Relaxed structures: Fm-3m Tl2PtCl6(110) on F-43m CdS(110)

1 cell of Tl2PtCl6(110) on 3 of CdS(110), with [1-10] along [1-1-2]; the film is strained by +4.7% and +4.7% in the plane and −2.5% along its normal. The learned potential PET-MAD placed the film on the substrate, for up to three pairs of terminations. DFT then relaxed up to 6 Å on each side of the interface, with the rest of the substrate held and the rest of the film rigid, and the same atoms of each slab alone.

The interface (33 Cd, 36 Cl, 6 Pt, 33 S and 12 Tl atoms), relaxed in r2SCAN+rVV10:
120
Lattice="4.1451 5.862 0 -8.2902 5.862 0 0 0 57.6" pbc="T T F"
S -2.065 1.59 7.206
S -6.21 7.452 7.206
S -2.065 7.452 7.206
Cd 0.007 0.443 7.855
Cd -4.138 6.305 7.855
Cd 0.007 6.305 7.855
Cd -2.067 2.965 9.303
Cd 2.078 2.965 9.303
Cd -2.067 8.827 9.303
S -4.14 4.418 9.472
S 0.005 4.418 9.472
S -4.14 10.28 9.472
S -2.069 1.511 11.444
S -6.214 7.373 11.444
S -2.069 7.373 11.444
Cd 0.003 0.048 11.538
Cd -4.142 5.91 11.538
Cd 0.003 5.91 11.538
Cd -2.072 2.931 13.548
Cd 2.072 2.931 13.548
S -4.145 4.396 13.548
S 0 4.397 13.548
Cd -2.072 8.793 13.548
S -4.145 10.258 13.548
Cd 0 0 15.621
S -2.073 1.466 15.621
Cd -4.145 5.862 15.621
Cd 0 5.862 15.621
S -6.218 7.327 15.621
S -2.073 7.328 15.621
Cd -2.072 2.931 17.693
Cd 2.072 2.931 17.693
S -4.145 4.396 17.693
S 0 4.397 17.693
Cd -2.072 8.793 17.693
S -4.145 10.258 17.693
Cd 0 0 19.766
S -2.073 1.466 19.766
Cd -4.145 5.862 19.766
Cd 0 5.862 19.766
S -6.218 7.327 19.766
S -2.073 7.328 19.766
Cd -2.072 2.931 21.838
Cd 2.072 2.931 21.838
S -4.145 4.396 21.838
S 0 4.397 21.838
Cd -2.072 8.793 21.838
S -4.145 10.258 21.838
Cd -0.002 0.019 23.885
S -2.066 1.499 23.942
Cd -4.132 5.875 23.876
Cd -0.012 5.913 23.862
S -6.214 7.331 23.89
S -2.085 7.376 23.955
Cd 2.037 2.981 25.942
S -4.132 4.355 25.924
S -4.156 10.256 25.946
S -0.016 4.46 25.96
Cd -2.032 2.913 26.091
Cd -2.087 8.796 26.12
Cd -4.111 6.251 27.525
Cd 0.005 6.304 27.645
Cd -0.114 0.221 27.778
S -6.252 7.366 27.943
S -2.081 1.635 28.253
S -2.095 7.438 28.252
Cl -7.442 5.65 30.308
Cl -5.335 8.936 30.251
Cl 2.066 5.798 31.874
Pt -4.372 10.235 31.913
Tl -0.017 2.642 31.969
Cl -2.528 8.807 31.988
Tl -4.513 6.214 32.062
Cl -3.25 3.071 33.514
Cl -1.319 5.785 33.503
Cl -5.424 8.906 33.532
Cl -7.496 5.785 33.56
Pt -2.276 4.429 35.142
Tl 1.817 5.942 35.139
Cl -0.378 3.077 35.16
Cl -4.179 5.783 35.163
Tl -2.198 8.821 35.188
Cl -3.231 3.062 36.79
Cl -1.309 5.802 36.782
Cl -7.529 5.8 36.884
Cl -5.306 8.915 36.887
Tl -0.162 2.94 38.504
Cl 2.042 5.784 38.492
Tl -4.387 5.911 38.499
Cl -2.435 8.915 38.496
Pt -4.34 10.286 38.506
Cl -7.527 5.801 40.126
Cl -5.304 8.924 40.133
Cl -3.233 3.053 40.231
Cl -1.312 5.801 40.228
Cl -0.362 3.053 41.84
Cl -4.176 5.784 41.835
Tl 1.831 5.911 41.843
Tl -2.234 8.802 41.848
Pt -2.267 4.423 41.85
Cl -3.231 3.062 43.477
Cl -1.309 5.802 43.47
Cl -7.529 5.8 43.572
Cl -5.306 8.915 43.575
Tl -0.153 2.931 45.246
Cl 2.032 5.769 45.236
Tl -4.392 5.929 45.243
Cl -2.432 8.947 45.237
Pt -4.344 10.29 45.224
Cl -7.544 5.781 46.881
Cl -5.293 8.941 46.882
Cl -3.241 3.057 46.993
Cl -1.312 5.79 46.987
Tl 1.666 6.053 48.545
Tl -2.058 8.683 48.546
Cl -0.367 3.076 48.641
Pt -2.275 4.427 48.643
Cl -4.187 5.773 48.64
Cl -3.247 3.053 50.249
Cl -1.307 5.806 50.247

The strained slab of Fm-3m Tl2PtCl6(110) alone (36 Cl, 6 Pt and 12 Tl atoms), relaxed in r2SCAN+rVV10:
54
Lattice="4.1451 5.862 0 -8.2902 5.862 0 0 0 33.6" pbc="T T F"
Cl -7.511 5.805 6.934
Cl -5.313 8.907 6.934
Cl 2.043 5.771 8.541
Cl -2.434 8.942 8.543
Pt -4.34 10.288 8.524
Tl 0.11 2.749 8.617
Tl -4.64 6.106 8.615
Cl -3.219 3.069 10.136
Cl -1.316 5.779 10.129
Cl -7.514 5.799 10.164
Cl -5.308 8.913 10.165
Cl -0.359 3.088 11.795
Pt -2.268 4.429 11.774
Cl -4.177 5.77 11.793
Tl 1.792 5.956 11.789
Tl -2.178 8.761 11.791
Cl -3.225 3.061 13.415
Cl -1.303 5.8 13.408
Cl -7.523 5.799 13.509
Cl -5.3 8.914 13.513
Tl -0.156 2.939 15.129
Cl 2.048 5.783 15.117
Tl -4.381 5.91 15.125
Cl -2.429 8.914 15.121
Pt -4.334 10.284 15.132
Cl -7.521 5.8 16.751
Cl -5.298 8.923 16.759
Cl -3.227 3.052 16.857
Cl -1.306 5.799 16.853
Cl -0.356 3.052 18.465
Pt -2.261 4.422 18.475
Cl -4.17 5.783 18.461
Tl 1.837 5.91 18.469
Tl -2.228 8.801 18.473
Cl -3.225 3.061 20.103
Cl -1.303 5.8 20.095
Cl -7.523 5.799 20.197
Cl -5.3 8.914 20.201
Pt -4.338 10.289 21.85
Tl -0.147 2.93 21.871
Cl 2.038 5.768 21.861
Tl -4.386 5.928 21.869
Cl -2.426 8.946 21.862
Cl -7.538 5.78 23.507
Cl -5.287 8.94 23.507
Cl -3.235 3.056 23.619
Cl -1.306 5.788 23.613
Tl 1.672 6.051 25.17
Tl -2.052 8.682 25.171
Cl -0.361 3.075 25.266
Pt -2.269 4.426 25.269
Cl -4.181 5.771 25.265
Cl -3.24 3.052 26.874
Cl -1.301 5.804 26.872
